Relaxed structures from a DFT study of interstitial N in a stack of amorphous SiO2 between TiN(001) electrodes with 1.7 more O per nm²

They can include metastable forms and reference structures, such as a clean host or a free molecule. Learned potentials proposed many of the starting structures, and made any amorphous part.

A periodic cell (N66O92Si44Ti65), relaxed in r2SCAN:
267
Lattice="10.79 0 0 0 10.79 0 -0.142 -1.2255 29.3194" pbc="T T T"
N 3.241 2.687 0.033
N 0.783 4.346 0.042
N 4.908 5.156 0.023
N 2.4 6.88 0.022
Ti 4.445 7.308 0.042
N 4.017 9.325 0.033
N 8.251 10.165 0.045
N 1.553 0.201 0.096
Ti 3.637 0.56 0.082
N 5.744 1.021 0.092
Ti 7.831 1.374 0.105
N 9.937 1.852 0.054
Ti 9.59 3.951 0.071
Ti 2.824 4.756 0.147
N 9.039 6.031 0.133
N 6.585 7.697 0.099
N 10.693 8.511 0.121
Ti 1.197 2.275 0.177
Ti 8.646 8.111 0.202
Ti 10.303 10.6 0.198
N 3.669 0.612 2.13
Ti 5.736 1.033 2.143
N 7.807 1.463 2.1
N 1.189 2.277 2.142
Ti 3.312 2.69 2.148
N 5.342 3.112 2.103
N 9.461 3.936 2.114
N 2.839 4.774 2.133
Ti 4.942 5.176 2.118
N 6.982 5.592 2.11
N 0.343 6.428 2.142
N 4.481 7.247 2.13
N 2.001 8.915 2.145
Ti 4.052 9.325 2.143
N 6.142 9.745 2.13
Ti 1.609 0.143 2.188
Ti 9.879 1.891 2.171
Ti 0.733 4.396 2.172
Ti 9.046 5.978 2.182
Ti 2.42 6.893 2.157
Ti 6.531 7.646 2.173
N 8.641 8.089 2.176
Ti 10.768 8.47 2.206
Ti 8.199 10.181 2.194
N 10.298 10.576 2.169
Ti 7.375 3.531 2.252
Ti 3.668 0.62 4.206
Ti 7.809 1.428 4.196
Ti 9.489 3.939 4.212
Ti 2.839 4.766 4.245
Ti 6.964 5.609 4.247
N 1.593 0.19 4.274
N 5.736 1.028 4.271
N 9.886 1.864 4.267
Ti 1.187 2.276 4.278
N 3.245 2.687 4.256
Ti 5.298 3.108 4.328
N 7.4 3.523 4.267
N 0.759 4.358 4.273
N 4.907 5.181 4.259
N 9.055 6.006 4.294
Ti 0.345 6.429 4.292
N 2.41 6.848 4.278
Ti 4.491 7.251 4.275
N 6.556 7.678 4.287
Ti 8.629 8.085 4.3
N 10.724 8.491 4.289
N 4.073 9.335 4.276
Ti 6.154 9.741 4.298
N 8.22 10.158 4.285
Ti 10.295 10.566 4.273
Ti 2.002 8.916 4.354
N 10.299 -0.227 6.399
Ti 1.618 0.18 6.375
N 3.671 0.63 6.415
Ti 5.746 1.039 6.397
N 7.803 1.452 6.367
Ti 9.84 1.895 6.37
N 1.158 2.271 6.355
Ti 3.247 2.661 6.357
N 5.335 3.118 6.405
Ti 7.441 3.518 6.4
N 9.461 3.928 6.394
Ti 0.694 4.367 6.388
N 2.829 4.759 6.409
Ti 4.941 5.193 6.398
N 6.98 5.589 6.431
Ti 9.035 5.945 6.395
N 0.335 6.412 6.444
Ti 2.422 6.845 6.399
N 4.488 7.26 6.43
Ti 6.553 7.645 6.398
N 8.637 8.073 6.415
Ti 10.723 8.448 6.39
N 2.009 8.907 6.432
Ti 4.086 9.378 6.406
N 6.151 9.748 6.415
Ti 8.194 10.217 6.375
Ti 10.296 -0.317 8.41
N 9.922 1.861 8.377
Ti 1.112 2.243 8.378
N 3.232 2.717 8.389
Ti 5.327 3.116 8.376
N 0.715 4.302 8.426
Ti 2.84 4.721 8.432
N 6.564 7.655 8.448
Ti 8.632 8.063 8.399
N 8.26 10.135 8.425
N 1.59 0.188 8.458
N 5.73 1.059 8.514
N 7.411 3.549 8.522
N 4.887 5.183 8.539
N 9.045 5.977 8.542
N 2.442 6.828 8.499
Ti 4.485 7.249 8.467
N 10.703 8.47 8.532
Ti 2.011 8.932 8.454
N 4.066 9.405 8.483
Ti 0.363 6.407 8.642
Ti 6.147 9.798 8.557
Ti 3.627 0.708 8.758
Ti 6.94 5.621 8.787
Ti 7.898 1.437 8.875
Ti 9.428 4.018 8.96
O 6.378 9.601 10.406
N 8.484 1.412 10.522
O 0.812 2.027 10.508
O 0.584 6.074 10.477
O 3.352 1.315 10.561
O 6.87 5.816 10.647
O 10.481 -0.285 10.761
O 2.465 4.003 10.809
O 9.504 3.992 10.857
O 4.222 8.035 10.851
O 1.803 8.759 10.894
Si 10.072 1.341 11.031
Si 2.311 2.368 11.199
Si 1.502 5.22 11.468
Si 5.485 8.936 11.506
Si 0.687 9.634 11.72
O 8.564 7.505 11.834
Si 2.895 7.847 11.781
Si 7.175 6.633 11.984
O 2.555 6.307 12.052
Si 10.001 3.649 12.386
O 6.119 7.77 12.409
O 10.169 2.022 12.509
O 4.943 10.084 12.508
O 1.401 -0.071 12.618
O 0.617 4.458 12.581
O -0.028 8.583 12.677
O 2.363 2.252 12.826
Si 9.387 7.935 13.165
O 3.072 8.517 13.247
O 7.26 5.721 13.322
Si 1.991 0.944 13.714
O 9.109 3.999 13.686
Si 4.086 9.675 13.813
O 9.686 6.561 13.967
Si 8.557 5.405 14.227
O 8.624 8.98 14.152
O 3.287 0.188 14.346
O 0.908 1.213 14.871
O 5.038 9.048 14.943
O 8.233 5.47 15.811
Si 8.736 9.269 15.758
O 9.995 -0.511 16.024
Si 0.426 0.557 16.275
O 7.232 9.714 16.293
Si 5.663 9.193 16.423
O 9.192 7.89 16.462
Si 9.074 6.346 16.895
O 1.836 0.08 16.955
O 10.489 5.591 17.117
O 4.547 -0.671 17.206
O 10.541 1.676 17.209
O 5.705 7.74 17.169
Si 3.036 -0.549 17.852
O 2.408 8.76 18.111
O 1.86 6.091 18.364
O 8.39 6.4 18.35
Si 0.495 5.219 18.488
Si 10.54 2.203 18.727
O 0.563 3.613 18.681
Si 5.601 7.318 18.736
O 6.062 5.764 18.955
Si 2.527 7.427 19.003
O 3.301 0.342 19.195
O 8.989 2.271 19.243
O 4.09 7.224 19.269
O 6.303 8.576 19.536
O 0.543 1.146 19.663
O 6.896 0.518 19.755
O 10.439 5.711 19.793
Si 8.93 6.273 19.87
O 6.639 3.171 19.964
Si 7.678 1.912 20.151
Si 6.456 4.78 20.193
O 1.844 7.726 20.448
O 8.972 7.717 20.528
Si 6.364 9.917 20.48
O 7.918 5.3 20.682
Si 3.48 0.264 20.814
O 10.139 -0.824 20.958
Si 0.509 0.305 21.048
O 2.446 5.185 20.958
O 4.848 -0.615 21.065
O 2.01 -0.272 21.333
O 5.278 5.024 21.271
Si 9.012 8.954 21.538
Si 2.003 6.644 21.632
O 7.513 9.587 21.598
O 3.688 1.652 21.656
O 8.184 1.699 21.691
Si 3.813 5.178 21.9
O 0.021 1.31 22.218
O 0.699 6.695 22.531
O 3.424 6.673 22.497
Si 9.351 1.664 22.823
O 3.63 4.003 22.959
O 9.496 8.422 22.99
Si 3.682 2.403 23.101
O 9.138 5.837 23.174
O 9.497 3.168 23.388
Si 10.204 7.03 23.438
O 7.088 4.101 23.71
O 5.142 2.158 23.824
O 2.325 2.065 23.939
Si 8.668 4.466 23.884
O 9.039 0.562 24.002
Si 6.12 3.158 24.64
O -0.034 7.19 24.951
O 1.777 9.205 25.045
O 3.875 0.126 25.096
Si 1.438 2.174 25.29
O 9.064 4.728 25.423
Si 9.697 0.211 25.47
O 0.312 1.029 25.464
O 0.673 3.572 25.512
O 5.133 4.148 25.471
O 4.143 8.236 25.512
O 6.29 6.586 25.562
O 7.134 2.415 25.659
Si 3.22 9.529 25.669
Si 0.562 8.419 25.83
O 10.109 9.488 25.9
Si 10.216 4.157 26.385
Si 5.799 5.26 26.418
Si 5.294 7.57 26.407
O 2.497 1.964 26.517
O 8.609 0.615 26.622
Si 3.742 0.919 26.555
Si 7.96 2.086 27.012
O 3.242 -0.566 27.225
O 4.998 1.578 27.237
O 9.396 2.951 27.196
O 4.646 6.198 27.22
O 1.244 7.962 27.217
O 6.889 4.622 27.366
O -0.001 5.22 27.405
O 5.999 8.598 27.37
N 7.376 2.128 28.651
Ti 1.73 7.715 29.047
Ti 5.11 1.844 29.147
Ti 6.845 4.482 29.266
Ti 0.199 5.238 29.261
Ti 6.06 8.522 29.265

A periodic cell (N66O92Si44Ti65), relaxed in r2SCAN:
267
Lattice="10.79 0 0 0 10.79 0 -0.142 -1.2255 29.3194" pbc="T T T"
N 3.225 2.689 0.046
N 4.897 5.16 0.039
N 2.387 6.877 0.026
Ti 4.423 7.31 0.047
N 3.996 9.323 0.038
N 1.54 0.207 0.106
Ti 3.62 0.558 0.089
N 5.735 1.024 0.113
Ti 7.815 1.381 0.13
N 9.92 1.855 0.102
Ti 9.573 3.949 0.09
N 0.768 4.344 0.056
N 9.024 6.028 0.15
N 6.577 7.695 0.108
N 10.677 8.514 0.133
N 8.239 10.172 0.059
Ti 1.184 2.278 0.195
Ti 2.808 4.756 0.156
Ti 8.637 8.112 0.211
Ti 10.279 10.6 0.219
N 3.655 0.613 2.137
N 7.795 1.46 2.148
N 5.331 3.11 2.107
N 2.825 4.773 2.138
Ti 4.932 5.171 2.134
N 6.972 5.589 2.121
N 4.468 7.249 2.132
Ti 4.031 9.33 2.147
N 6.13 9.745 2.14
Ti 1.585 0.145 2.2
Ti 5.724 1.036 2.166
Ti 9.863 1.898 2.206
N 1.174 2.277 2.164
Ti 3.301 2.687 2.155
N 9.446 3.938 2.155
Ti 0.712 4.389 2.189
Ti 9.034 5.976 2.195
N 0.327 6.428 2.157
Ti 2.405 6.895 2.164
Ti 6.518 7.645 2.184
N 8.628 8.089 2.187
Ti 10.755 8.473 2.214
N 1.985 8.916 2.151
Ti 8.194 10.183 2.207
N 10.283 10.58 2.196
Ti 7.372 3.529 2.29
Ti 3.661 0.62 4.216
N 1.579 0.195 4.289
N 5.716 1.027 4.273
Ti 7.788 1.427 4.279
N 9.875 1.864 4.325
Ti 1.172 2.278 4.317
N 3.239 2.69 4.261
Ti 5.285 3.117 4.3
N 7.386 3.528 4.314
Ti 9.48 3.949 4.277
N 0.746 4.36 4.294
Ti 2.822 4.769 4.261
N 4.893 5.183 4.264
Ti 6.95 5.611 4.256
N 9.041 6.01 4.306
Ti 0.335 6.428 4.301
N 2.395 6.851 4.278
Ti 4.47 7.251 4.279
N 6.544 7.675 4.288
Ti 8.626 8.085 4.319
N 10.71 8.488 4.295
N 4.057 9.333 4.274
Ti 6.148 9.733 4.286
N 8.206 10.157 4.301
Ti 10.274 10.565 4.303
Ti 1.982 8.915 4.353
N 10.28 -0.217 6.419
Ti 1.604 0.192 6.391
N 3.649 0.621 6.417
Ti 5.703 1.032 6.378
Ti 9.868 1.879 6.385
N 1.156 2.276 6.374
Ti 3.217 2.663 6.35
N 5.305 3.115 6.415
Ti 7.403 3.533 6.41
Ti 0.704 4.359 6.4
N 2.818 4.769 6.403
Ti 4.929 5.187 6.398
Ti 9.018 5.96 6.415
Ti 2.413 6.852 6.385
N 4.469 7.259 6.418
Ti 6.532 7.635 6.378
N 8.622 8.075 6.412
Ti 10.708 8.487 6.397
N 1.993 8.914 6.433
Ti 4.067 9.362 6.391
N 6.133 9.734 6.402
Ti 8.183 10.169 6.386
N 7.798 1.447 6.45
N 9.458 3.921 6.489
N 6.967 5.59 6.452
N 0.326 6.422 6.45
N 5.663 0.955 8.433
Ti 1.238 2.257 8.382
N 3.224 2.727 8.384
Ti 2.827 4.754 8.426
Ti 4.437 7.271 8.449
Ti 8.628 8.059 8.4
Ti 10.252 10.43 8.437
N 1.587 0.191 8.475
Ti 7.674 1.42 8.529
Ti 5.292 3.103 8.477
N 0.744 4.315 8.46
N 4.885 5.193 8.54
N 9.04 6.046 8.541
N 2.441 6.847 8.493
N 6.537 7.659 8.452
Ti 2.001 8.946 8.452
N 4.045 9.381 8.49
N 8.219 10.161 8.479
N 7.434 3.594 8.555
Ti 0.386 6.47 8.64
N 10.698 8.483 8.552
Ti 6.136 9.739 8.555
Ti 3.687 0.672 8.719
Ti 9.529 4.146 8.808
Ti 6.874 5.72 8.804
N 9.843 1.779 8.988
N 6.907 2.877 9.635
O 6.328 9.611 10.425
O 1.151 2.09 10.52
O 0.644 6.097 10.47
O 3.635 1.415 10.563
Si 10.418 1.471 10.578
O 10.493 -0.205 10.676
O 9.389 4.182 10.7
O 6.832 5.888 10.652
O 2.65 4.099 10.853
O 4.163 8.038 10.91
O 1.763 8.792 10.935
Si 2.611 2.454 11.226
Si 1.536 5.218 11.46
Si 5.433 8.948 11.527
Si 0.667 9.732 11.708
O 8.541 7.574 11.812
Si 2.833 7.87 11.843
O 9.848 2.036 11.976
Si 7.161 6.69 11.988
Si 9.889 3.68 12.144
O 2.466 6.345 12.176
O 0.589 4.311 12.407
O 6.095 7.803 12.44
O 1.41 0.058 12.549
O 4.904 10.104 12.526
O 10.695 8.744 12.687
O 2.526 2.296 12.854
Si 9.374 7.972 13.145
O 7.294 5.764 13.31
O 3.02 8.56 13.3
O 9.107 3.984 13.529
Si 2.034 0.997 13.701
Si 4.071 9.691 13.842
O 9.746 6.564 13.866
Si 8.625 5.396 14.143
O 8.578 8.947 14.174
O 3.274 0.201 14.379
O 0.902 1.248 14.825
O 5.049 9.068 14.949
O 8.35 5.43 15.736
Si 8.743 9.259 15.767
O 10.004 -0.506 15.99
Si 0.433 0.571 16.238
O 7.246 9.708 16.321
Si 5.67 9.198 16.431
O 9.223 7.877 16.454
O 1.844 0.091 16.918
Si 9.134 6.318 16.852
O 10.564 5.6 17.088
O 4.552 -0.665 17.209
O 10.553 1.686 17.182
O 5.698 7.738 17.159
Si 3.035 -0.529 17.842
O 2.403 8.786 18.125
O 8.421 6.323 18.295
O 1.903 6.102 18.367
Si 0.54 5.224 18.474
Si 10.559 2.212 18.704
O 0.595 3.615 18.66
Si 5.608 7.337 18.732
O 6.074 5.789 18.959
Si 2.54 7.449 19.012
O 3.302 0.377 19.176
O 9.009 2.292 19.221
O 4.103 7.263 19.284
O 6.323 8.603 19.502
O 0.553 1.148 19.638
O 6.918 0.538 19.73
O 10.468 5.717 19.768
Si 8.952 6.265 19.824
O 6.659 3.188 19.948
Si 7.7 1.93 20.132
Si 6.477 4.796 20.188
O 8.977 7.729 20.444
Si 6.384 -0.852 20.453
O 1.848 7.726 20.456
O 7.945 5.311 20.664
Si 3.492 0.283 20.796
O 10.159 -0.83 20.923
O 2.475 5.185 20.949
O 4.866 -0.592 21.032
Si 0.522 0.305 21.023
O 2.025 -0.266 21.308
O 5.305 5.035 21.273
Si 9.029 8.944 21.487
Si 2.018 6.635 21.632
O 7.536 9.592 21.563
O 3.694 1.66 21.655
O 8.203 1.711 21.67
Si 3.837 5.182 21.899
O 0.03 1.304 22.197
O 0.711 6.659 22.527
O 3.437 6.674 22.496
Si 9.364 1.662 22.809
O 9.51 8.396 22.934
O 3.652 4.007 22.956
Si 3.69 2.408 23.103
O 9.143 5.824 23.176
O 9.513 3.162 23.385
Si 10.212 7.016 23.423
O 7.099 4.086 23.709
O 5.146 2.155 23.829
O 2.331 2.08 23.941
Si 8.677 4.453 23.888
O 9.046 0.56 23.985
Si 6.125 3.154 24.645
O -0.032 7.194 24.935
O 3.877 0.127 25.11
O 1.783 9.201 25.051
Si 1.441 2.179 25.292
O 0.318 1.029 25.449
O 9.063 4.715 25.428
Si 9.703 0.213 25.455
O 0.674 3.573 25.528
O 5.141 4.151 25.47
O 4.146 8.236 25.526
O 6.294 6.589 25.581
O 7.135 2.41 25.666
Si 3.223 9.528 25.68
Si 0.56 8.418 25.825
O 10.108 9.487 25.878
Si 10.214 4.154 26.4
Si 5.799 5.259 26.428
Si 5.295 7.571 26.426
O 2.495 1.963 26.522
O 8.623 0.615 26.614
Si 3.74 0.92 26.569
Si 7.963 2.078 27.017
O 3.236 -0.565 27.236
O 9.395 2.948 27.213
O 4.642 6.195 27.229
O 1.223 7.962 27.222
O 4.991 1.578 27.258
O 6.882 4.614 27.38
O -0.016 5.222 27.42
O 5.993 8.6 27.391
N 7.376 2.11 28.651
Ti 1.715 7.716 29.052
Ti 5.105 1.84 29.173
Ti 6.829 4.491 29.281
Ti 0.184 5.232 29.28
Ti 6.056 8.529 29.292

A periodic cell (N66O92Si44Ti65), relaxed in r2SCAN:
267
Lattice="10.79 0 0 0 10.79 0 -0.142 -1.2255 29.3194" pbc="T T T"
N 3.235 2.697 0.046
N 4.904 5.17 0.035
N 2.396 6.886 0.027
Ti 4.435 7.317 0.047
N 4.009 9.333 0.041
N 1.549 0.215 0.107
Ti 3.631 0.568 0.094
N 5.743 1.03 0.116
Ti 7.827 1.387 0.128
N 9.93 1.863 0.097
Ti 9.583 3.961 0.087
N 0.78 4.351 0.052
N 9.033 6.038 0.143
N 6.582 7.705 0.105
N 10.686 8.522 0.128
N 8.247 10.18 0.058
Ti 1.199 2.283 0.195
Ti 2.817 4.766 0.154
Ti 8.644 8.124 0.208
Ti 10.293 10.608 0.216
N 3.666 0.622 2.147
N 7.805 1.472 2.144
N 5.341 3.121 2.108
N 9.457 3.947 2.139
N 2.836 4.782 2.136
Ti 4.938 5.184 2.131
N 6.98 5.602 2.115
N 0.338 6.439 2.149
N 4.478 7.261 2.132
N 6.138 9.757 2.144
Ti 1.601 0.157 2.203
Ti 5.735 1.043 2.171
Ti 9.875 1.901 2.203
N 1.184 2.288 2.162
Ti 3.314 2.694 2.154
Ti 0.724 4.4 2.185
Ti 9.046 5.99 2.187
Ti 2.413 6.905 2.162
Ti 6.529 7.664 2.181
N 8.636 8.1 2.186
Ti 10.76 8.484 2.212
N 1.995 8.926 2.151
Ti 4.045 9.339 2.15
Ti 8.198 10.194 2.202
N 10.293 10.588 2.193
Ti 7.381 3.539 2.265
Ti 3.666 0.63 4.227
Ti 9.486 3.961 4.247
N 1.591 0.203 4.293
N 5.728 1.041 4.303
Ti 7.796 1.436 4.27
N 9.886 1.874 4.311
Ti 1.189 2.284 4.311
N 3.249 2.697 4.268
Ti 5.298 3.122 4.297
N 7.396 3.54 4.28
N 0.759 4.37 4.287
Ti 2.837 4.774 4.256
N 4.903 5.191 4.259
Ti 6.957 5.624 4.252
N 9.052 6.023 4.292
Ti 0.346 6.44 4.296
N 2.405 6.859 4.275
Ti 4.479 7.263 4.279
N 6.552 7.688 4.284
Ti 8.633 8.101 4.308
N 10.721 8.497 4.293
N 4.068 9.345 4.284
Ti 6.152 9.749 4.301
N 8.215 10.167 4.302
Ti 10.288 10.569 4.304
Ti 1.995 8.927 4.354
Ti 9.874 1.898 6.338
N 10.289 -0.21 6.417
Ti 1.608 0.2 6.394
Ti 5.725 1.055 6.401
N 7.819 1.467 6.448
N 1.16 2.284 6.374
Ti 3.229 2.677 6.375
N 5.323 3.131 6.414
Ti 7.433 3.563 6.404
N 9.47 3.935 6.438
Ti 0.704 4.366 6.392
N 2.828 4.774 6.401
Ti 4.94 5.201 6.379
N 6.976 5.613 6.422
Ti 9.037 5.971 6.391
N 0.334 6.425 6.444
Ti 2.417 6.847 6.383
N 4.479 7.267 6.419
Ti 6.543 7.661 6.374
N 8.633 8.083 6.406
Ti 10.712 8.479 6.389
N 2.001 8.916 6.434
Ti 4.085 9.375 6.41
N 6.144 9.757 6.428
Ti 8.191 10.187 6.404
N 3.663 0.634 6.452
Ti 1.213 2.316 8.386
N 3.221 2.729 8.405
N 7.453 3.649 8.438
N 0.736 4.308 8.432
Ti 2.85 4.763 8.423
Ti 4.448 7.264 8.447
Ti 8.639 8.052 8.397
Ti 10.282 10.424 8.431
N 1.581 0.188 8.494
Ti 7.754 1.478 8.541
Ti 5.322 3.135 8.47
N 4.882 5.183 8.525
N 9.04 6.037 8.537
N 2.438 6.835 8.498
N 6.554 7.666 8.451
N 10.701 8.467 8.544
Ti 1.997 8.906 8.452
N 4.044 9.37 8.493
N 8.232 10.156 8.482
N 5.672 0.977 8.586
Ti 0.38 6.431 8.632
Ti 6.178 9.663 8.572
Ti 3.549 0.632 8.736
Ti 9.382 4.109 8.823
Ti 6.914 5.652 8.752
N 9.812 1.772 9.009
N 6.185 1.765 9.631
O 6.314 9.598 10.437
O 1.101 2.106 10.524
O 0.625 6.052 10.461
O 3.519 1.315 10.571
Si 10.392 1.449 10.596
O 6.817 5.845 10.618
O 10.482 -0.222 10.675
O 9.32 4.146 10.725
O 2.641 4.064 10.874
O 4.145 8.022 10.91
O 1.744 8.768 10.933
Si 2.568 2.419 11.238
Si 1.519 5.185 11.46
Si 5.42 8.921 11.533
Si 0.647 9.705 11.708
O 8.523 7.537 11.794
Si 2.814 7.846 11.838
O 9.816 2.007 11.995
Si 7.144 6.643 11.955
Si 9.859 3.653 12.159
O 2.444 6.321 12.166
O 0.56 4.285 12.405
O 6.082 7.759 12.422
O 4.894 10.069 12.541
O 1.379 0.03 12.559
O 10.668 8.712 12.674
O 2.498 2.266 12.865
Si 9.344 7.943 13.132
O 7.275 5.719 13.282
O 2.996 8.532 13.297
O 9.092 3.953 13.554
Si 2.011 0.964 13.71
Si 4.049 9.656 13.847
O 9.714 6.539 13.861
Si 8.594 5.371 14.141
O 8.553 8.923 14.16
O 3.252 0.167 14.384
O 0.883 1.223 14.835
O 5.02 9.024 14.956
O 8.311 5.418 15.734
Si 8.72 9.236 15.754
O 9.983 -0.531 15.982
Si 0.411 0.543 16.245
O 7.224 9.685 16.309
O 9.201 7.857 16.443
Si 5.65 9.172 16.432
Si 9.106 6.301 16.849
O 1.823 0.066 16.927
O 10.534 5.577 17.082
O 4.535 -0.685 17.208
O 10.527 1.652 17.192
O 5.685 7.715 17.166
Si 3.02 -0.553 17.845
O 2.392 8.758 18.119
O 8.402 6.317 18.297
O 1.881 6.079 18.358
Si 0.517 5.204 18.465
Si 10.543 2.19 18.709
O 0.576 3.595 18.651
Si 5.593 7.312 18.738
O 6.06 5.764 18.961
Si 2.523 7.423 19.007
O 3.289 0.348 19.182
O 8.996 2.269 19.234
O 4.086 7.233 19.283
O 6.305 8.578 19.512
O 0.547 1.137 19.648
O 6.904 0.516 19.741
O 10.451 5.696 19.763
Si 8.937 6.251 19.825
O 6.647 3.167 19.959
Si 7.686 1.908 20.144
Si 6.465 4.775 20.193
O 1.831 7.705 20.449
O 8.97 7.712 20.452
Si 6.369 9.914 20.461
O 7.932 5.296 20.666
Si 3.48 0.262 20.803
O 10.144 -0.84 20.922
O 2.461 5.168 20.949
O 4.852 -0.616 21.041
Si 0.51 0.291 21.03
O 2.012 -0.283 21.317
O 5.293 5.016 21.277
Si 9.019 8.93 21.491
Si 2.007 6.62 21.629
O 7.523 9.57 21.569
O 3.688 1.639 21.662
O 8.19 1.692 21.684
Si 3.823 5.165 21.898
O 0.019 1.288 22.206
O 0.705 6.65 22.532
O 3.427 6.659 22.492
Si 9.355 1.653 22.819
O 9.506 8.392 22.939
O 3.635 3.992 22.956
Si 3.684 2.393 23.108
O 9.138 5.823 23.179
O 9.506 3.157 23.384
Si 10.209 7.013 23.429
O 7.095 4.085 23.712
O 5.142 2.153 23.834
O 2.326 2.062 23.946
Si 8.674 4.45 23.888
O 9.041 0.559 24.004
Si 6.121 3.154 24.649
O -0.032 7.198 24.94
O 3.88 0.129 25.116
O 1.78 9.21 25.058
Si 1.441 2.173 25.3
O 9.066 4.714 25.427
Si 9.699 0.212 25.474
O 0.313 1.029 25.469
O 0.677 3.572 25.525
O 5.138 4.154 25.472
O 4.142 8.239 25.53
O 6.292 6.594 25.577
O 7.134 2.414 25.672
Si 3.221 9.533 25.687
Si 0.561 8.42 25.833
O 10.106 9.487 25.896
Si 10.218 4.155 26.397
Si 5.798 5.264 26.426
Si 5.296 7.576 26.425
O 2.499 1.965 26.527
O 8.616 0.617 26.63
Si 3.746 0.923 26.574
Si 7.962 2.086 27.024
O 3.241 -0.561 27.243
O 9.398 2.951 27.212
O 4.645 6.2 27.23
O 1.233 7.966 27.226
O 4.998 1.583 27.26
O 6.886 4.622 27.375
O -0.008 5.225 27.413
O 5.997 8.605 27.388
N 7.38 2.127 28.662
Ti 1.726 7.727 29.06
Ti 5.112 1.852 29.178
Ti 6.839 4.497 29.275
Ti 0.194 5.247 29.271
Ti 6.061 8.539 29.288
